Relaxed surfaces of CuNiVO4 (P4122)

Miller indices refer to the conventional cell with roughly a = 5.9 Å, c = 8.3 Å. A slab's termination, or an adsorbate's site, needn't be the most stable one. Unless it was free, the lattice is the bulk crystal's, which may come from another functional.

A (100) slab (8 Cu, 8 Ni, 32 O and 8 V atoms, net moment 16 μB), relaxed in r2SCAN+U:
56
Lattice="5.86 0 0 0 8.3507 0 0 0 26.28" pbc="T T F"
O 4.293 1.625 5.936
O 1.595 2.489 6.124
Cu 4.975 3.259 6.321
V 4.314 0.899 7.437
O 0.066 4.461 7.407
Cu 5.824 6.356 7.442
V 1.533 3.313 7.48
O 2.974 4.373 7.506
O 2.903 8.21 7.546
O 5.732 8.228 7.527
Ni 2.92 6.299 7.715
O 4.326 2.096 8.795
O 1.467 2.151 8.843
Ni 1.38 0.069 8.888
Ni 4.439 4.209 8.933
O 4.33 6.248 9.098
O 1.496 6.335 9.086
O 2.899 0.078 10.382
Ni 2.919 2.122 10.369
Cu 5.842 2.115 10.388
O 2.926 4.17 10.381
O 0.06 4.267 10.367
V 1.506 5.231 10.446
V 4.323 7.378 10.444
O 5.773 8.332 10.386
Cu 1.392 0.046 11.883
O 4.354 2.009 11.881
O 1.509 2.247 11.889
Cu 4.453 4.207 11.895
O 1.496 6.184 11.893
O 4.334 6.418 11.882
V 4.342 1.056 13.328
V 1.518 3.207 13.328
O 5.79 0.095 13.402
O 0.063 4.154 13.386
O 2.942 4.252 13.397
Cu 0.003 6.292 13.371
Ni 2.927 6.297 13.405
O 2.924 8.349 13.394
O 1.512 2.073 14.671
O 4.351 2.159 14.693
Ni 1.406 0.033 14.837
Ni 4.465 4.245 14.888
O 4.377 6.329 14.929
O 1.515 6.271 14.975
Ni 2.918 2.125 16.057
O 2.941 4.04 16.23
O 0.112 4.051 16.248
O 2.87 0.195 16.267
Cu 0.021 2.181 16.336
V 1.527 5.077 16.337
V 4.316 7.491 16.292
O 5.785 0.284 16.363
Cu 0.888 7.431 17.441
O 4.256 6.666 17.648
O 1.555 5.797 17.843

A (100) slab with CO added as an adsorbate (1 C, 8 Cu, 8 Ni, 33 O and 8 V atoms, net moment 16 μB), relaxed in r2SCAN+U with the first 17 atoms held:
58
Lattice="5.86 0 0 0 8.3507 0 0 0 26.28" pbc="T T F"
O 4.293 1.625 5.936
O 1.595 2.489 6.124
Cu 4.975 3.259 6.321
V 4.314 0.899 7.437
O 0.066 4.461 7.407
Cu 5.824 6.356 7.442
V 1.533 3.313 7.48
O 2.974 4.373 7.506
O 2.903 8.21 7.546
O 5.732 8.228 7.527
Ni 2.92 6.299 7.715
O 4.326 2.096 8.795
O 1.467 2.151 8.843
Ni 1.38 0.069 8.888
Ni 4.439 4.209 8.933
O 4.33 6.248 9.098
O 1.496 6.335 9.086
O 2.9 0.076 10.385
Ni 2.917 2.12 10.367
Cu 5.84 2.116 10.384
O 2.929 4.169 10.382
O 0.061 4.269 10.368
V 1.509 5.23 10.445
V 4.323 7.376 10.447
O 5.772 8.329 10.383
Cu 1.389 0.048 11.889
O 4.347 2.007 11.875
O 1.503 2.247 11.887
Cu 4.451 4.202 11.897
O 1.502 6.187 11.886
O 4.338 6.417 11.891
V 4.338 1.054 13.324
V 1.511 3.201 13.329
O 5.791 0.105 13.388
O 0.057 4.149 13.388
O 2.928 4.259 13.398
Ni 2.922 6.303 13.405
Cu 5.848 6.303 13.36
O 2.923 8.347 13.401
O 1.513 2.067 14.675
O 4.333 2.184 14.672
Ni 1.41 0.005 14.881
Ni 4.437 4.254 14.887
O 1.475 6.268 14.945
O 4.357 6.336 14.966
Ni 2.921 2.127 16.055
O 5.766 0.236 16.237
O 0.085 4.029 16.234
O 2.903 4.056 16.245
O 2.93 0.196 16.265
Cu 5.852 2.134 16.258
V 1.477 5.087 16.288
V 4.366 7.525 16.301
O 1.428 5.924 17.712
O 4.479 6.729 17.745
Cu 0.255 6.983 18.744
C 0.5 7.897 20.223
O 0.668 0.135 21.183

A (100) slab with H2O added as an adsorbate (8 Cu, 2 H, 8 Ni, 33 O and 8 V atoms, net moment 16 μB), relaxed in r2SCAN+U with the first 17 atoms held:
59
Lattice="5.86 0 0 0 8.3507 0 0 0 26.28" pbc="T T F"
O 4.293 1.625 5.936
O 1.595 2.489 6.124
Cu 4.975 3.259 6.321
V 4.314 0.899 7.437
O 0.066 4.461 7.407
Cu 5.824 6.356 7.442
V 1.533 3.313 7.48
O 2.974 4.373 7.506
O 2.903 8.21 7.546
O 5.732 8.228 7.527
Ni 2.92 6.299 7.715
O 4.326 2.096 8.795
O 1.467 2.151 8.843
Ni 1.38 0.069 8.888
Ni 4.439 4.209 8.933
O 4.33 6.248 9.098
O 1.496 6.335 9.086
O 2.902 0.072 10.385
Ni 2.91 2.118 10.365
Cu 5.831 2.114 10.382
O 2.929 4.167 10.379
O 0.057 4.272 10.37
V 1.509 5.228 10.441
O 5.768 8.325 10.384
V 4.322 7.369 10.455
Cu 1.379 0.041 11.883
O 4.331 2.005 11.871
O 1.485 2.252 11.876
Cu 4.435 4.2 11.898
O 1.512 6.189 11.874
O 4.337 6.42 11.914
V 4.313 1.051 13.32
V 1.487 3.211 13.315
O 5.762 0.095 13.378
O 0.034 4.163 13.387
O 2.906 4.269 13.399
Ni 2.899 6.309 13.425
Cu 5.813 6.306 13.367
O 2.895 8.347 13.405
O 1.47 2.074 14.654
O 4.303 2.187 14.658
Ni 1.359 0.014 14.864
Ni 4.415 4.262 14.893
O 1.422 6.291 14.908
O 4.29 6.351 15.117
Ni 2.877 2.142 16.028
O 5.706 0.265 16.213
O 2.885 4.046 16.214
V 1.453 5.075 16.247
O 2.859 0.227 16.269
Cu 5.811 2.148 16.266
O 0.039 4.027 16.25
V 4.299 7.58 16.391
O 1.476 5.869 17.675
O 4.334 6.998 17.98
Cu 0.237 7.121 18.539
H 2.642 7.399 18.936
O 1.89 7.774 19.442
H 2.056 0.37 19.501

A (100) slab with H2O added as an adsorbate (8 Cu, 2 H, 8 Ni, 33 O and 8 V atoms, net moment 16 μB), relaxed in r2SCAN+U with the first 17 atoms held:
59
Lattice="5.86 0 0 0 8.3507 0 0 0 26.28" pbc="T T F"
O 4.293 1.625 5.936
O 1.595 2.489 6.124
Cu 4.975 3.259 6.321
V 4.314 0.899 7.437
O 0.066 4.461 7.407
Cu 5.824 6.356 7.442
V 1.533 3.313 7.48
O 2.974 4.373 7.506
O 2.903 8.21 7.546
O 5.732 8.228 7.527
Ni 2.92 6.299 7.715
O 4.326 2.096 8.795
O 1.467 2.151 8.843
Ni 1.38 0.069 8.888
Ni 4.439 4.209 8.933
O 4.33 6.248 9.098
O 1.496 6.335 9.086
O 2.889 0.071 10.395
Ni 2.92 2.118 10.372
Cu 5.834 2.11 10.392
O 2.937 4.169 10.379
O 0.054 4.268 10.37
V 1.51 5.219 10.427
O 5.757 8.329 10.368
V 4.321 7.372 10.456
O 1.514 6.206 11.838
Cu 1.398 0.072 11.882
O 4.343 1.981 11.884
O 1.501 2.28 11.878
Cu 4.46 4.187 11.909
O 4.358 6.433 11.927
V 1.522 3.255 13.309
Ni 2.861 6.325 13.341
O 5.833 0.101 13.366
V 4.37 1.056 13.356
O 0.069 4.22 13.389
O 2.948 4.326 13.398
Cu 5.819 6.336 13.381
O 2.962 8.336 13.432
O 1.557 2.129 14.631
O 4.336 2.251 14.623
Ni 1.469 0.048 14.882
Ni 4.416 4.333 14.925
O 1.475 6.346 14.884
O 4.466 6.405 15.793
O 5.783 0.341 16.099
Ni 2.94 2.227 16.053
O 0.034 3.997 16.173
O 2.893 4.131 16.239
V 1.399 5.09 16.228
O 3.02 0.346 16.296
Cu 0.013 2.162 16.27
V 4.45 7.758 16.775
O 1.215 5.772 17.689
O 3.347 7.126 18.337
Cu 1.507 7.645 18.313
H 3.323 6.162 18.375
O 5.556 8.124 18.4
H 5.065 7.731 19.133

A (100) slab with H2O added as an adsorbate (8 Cu, 2 H, 8 Ni, 33 O and 8 V atoms, net moment 14 μB), relaxed in r2SCAN+U with the first 17 atoms held:
59
Lattice="5.86 0 0 0 8.3507 0 0 0 26.28" pbc="T T F"
O 4.293 1.625 5.936
O 1.595 2.489 6.124
Cu 4.975 3.259 6.321
V 4.314 0.899 7.437
O 0.066 4.461 7.407
Cu 5.824 6.356 7.442
V 1.533 3.313 7.48
O 2.974 4.373 7.506
O 2.903 8.21 7.546
O 5.732 8.228 7.527
Ni 2.92 6.299 7.715
O 4.326 2.096 8.795
O 1.467 2.151 8.843
Ni 1.38 0.069 8.888
Ni 4.439 4.209 8.933
O 4.33 6.248 9.098
O 1.496 6.335 9.086
O 2.904 0.072 10.383
Ni 2.919 2.12 10.364
Cu 5.843 2.112 10.384
O 2.923 4.17 10.371
O 0.057 4.272 10.374
V 1.509 5.23 10.445
O 5.773 8.325 10.381
V 4.326 7.37 10.452
Cu 1.399 0.042 11.873
O 4.349 2.013 11.866
O 1.508 2.255 11.881
Cu 4.47 4.205 11.894
O 1.516 6.181 11.891
O 4.35 6.411 11.901
V 4.346 1.056 13.316
V 1.544 3.213 13.32
O 5.799 0.089 13.365
O 0.09 4.166 13.407
O 2.966 4.27 13.385
Ni 2.932 6.302 13.414
Cu 5.85 6.298 13.387
O 2.927 8.338 13.389
O 1.565 2.088 14.663
O 4.357 2.166 14.651
Ni 1.391 0.017 14.823
Ni 4.466 4.222 14.872
O 1.488 6.264 14.99
O 4.348 6.315 15.071
O 2.871 0.211 16.163
O 5.717 0.255 16.17
Cu 0.034 2.136 16.206
Ni 2.856 2.12 16.178
O 2.938 4.027 16.185
O 0.114 4.025 16.258
V 1.535 5.053 16.302
V 4.307 7.587 16.313
O 1.651 5.745 17.835
O 4.265 7.138 17.957
O 3.483 2.022 18.121
Cu 0.038 6.437 18.113
H 3.802 1.14 18.371
H 4.152 2.67 18.375

A (100) slab with H2O added as an adsorbate (8 Cu, 2 H, 8 Ni, 33 O and 8 V atoms, net moment 16 μB), relaxed in r2SCAN+U with the first 17 atoms held:
59
Lattice="5.86 0 0 0 8.3507 0 0 0 26.28" pbc="T T F"
O 4.293 1.625 5.936
O 1.595 2.489 6.124
Cu 4.975 3.259 6.321
V 4.314 0.899 7.437
O 0.066 4.461 7.407
Cu 5.824 6.356 7.442
V 1.533 3.313 7.48
O 2.974 4.373 7.506
O 2.903 8.21 7.546
O 5.732 8.228 7.527
Ni 2.92 6.299 7.715
O 4.326 2.096 8.795
O 1.467 2.151 8.843
Ni 1.38 0.069 8.888
Ni 4.439 4.209 8.933
O 4.33 6.248 9.098
O 1.496 6.335 9.086
O 2.902 0.073 10.38
Ni 2.911 2.119 10.365
Cu 5.825 2.113 10.386
O 2.923 4.169 10.375
O 0.056 4.269 10.367
V 1.505 5.229 10.444
O 5.771 8.326 10.386
V 4.322 7.371 10.452
Cu 1.377 0.038 11.878
O 4.326 2.009 11.889
O 1.487 2.25 11.866
Cu 4.447 4.204 11.889
O 1.498 6.179 11.889
O 4.33 6.41 11.898
V 4.303 1.054 13.335
V 1.511 3.208 13.307
O 5.751 0.09 13.372
O 0.053 4.155 13.391
O 2.931 4.261 13.385
Ni 2.91 6.295 13.418
Cu 5.828 6.296 13.379
O 2.892 8.334 13.377
O 1.517 2.073 14.637
O 4.303 2.166 14.696
Ni 1.351 0.003 14.828
Ni 4.451 4.226 14.87
O 1.457 6.263 14.98
O 4.334 6.311 15.045
Ni 2.854 2.117 16.123
O 2.851 0.159 16.152
O 5.693 0.247 16.185
Cu 0.022 2.127 16.217
O 2.925 4.072 16.178
O 0.101 4.014 16.255
V 1.512 5.062 16.304
V 4.287 7.561 16.313
O 1.629 5.736 17.846
O 4.234 7.092 17.95
O 3.509 2.058 18.093
Cu 0.009 6.407 18.12
H 3.874 1.212 18.392
H 4.103 2.767 18.368

A (100) slab (8 Cu, 8 Ni, 32 O and 8 V atoms, net moment 16 μB), relaxed in r2SCAN+U with the first 17 atoms held:
56
Lattice="5.86 0 0 0 8.3507 0 0 0 26.28" pbc="T T F"
O 4.293 1.625 5.936
O 1.595 2.489 6.124
Cu 4.975 3.259 6.321
V 4.314 0.899 7.437
O 0.066 4.461 7.407
Cu 5.824 6.356 7.442
V 1.533 3.313 7.48
O 2.974 4.373 7.506
O 2.903 8.21 7.546
O 5.732 8.228 7.527
Ni 2.92 6.299 7.715
O 4.326 2.096 8.795
O 1.467 2.151 8.843
Ni 1.38 0.069 8.888
Ni 4.439 4.209 8.933
O 4.33 6.248 9.098
O 1.496 6.335 9.086
O 2.9 0.075 10.379
Ni 2.912 2.12 10.364
Cu 5.836 2.117 10.381
O 2.926 4.171 10.38
O 0.06 4.272 10.366
V 1.507 5.233 10.447
V 4.321 7.374 10.449
O 5.773 8.324 10.386
Cu 1.384 0.042 11.883
O 4.34 1.999 11.866
O 1.492 2.254 11.876
Cu 4.44 4.208 11.892
O 1.498 6.183 11.894
O 4.32 6.418 11.893
V 4.32 1.042 13.311
V 1.499 3.213 13.315
O 5.765 0.075 13.38
O 0.05 4.179 13.377
O 2.922 4.262 13.398
Ni 2.909 6.303 13.428
Cu 5.838 6.303 13.382
O 2.895 8.345 13.394
O 1.483 2.074 14.649
O 4.331 2.181 14.645
Ni 1.349 0.005 14.87
Ni 4.466 4.25 14.872
O 1.484 6.268 15.016
O 4.329 6.338 15.022
Ni 2.908 2.128 16.015
O 2.855 0.225 16.206
O 5.693 0.246 16.226
O 0.122 4.011 16.228
O 2.96 4.031 16.207
Cu 5.837 2.128 16.266
V 1.538 5.043 16.321
V 4.277 7.565 16.324
O 1.628 5.701 17.861
O 4.19 6.915 17.868
Cu 5.841 6.311 18.129
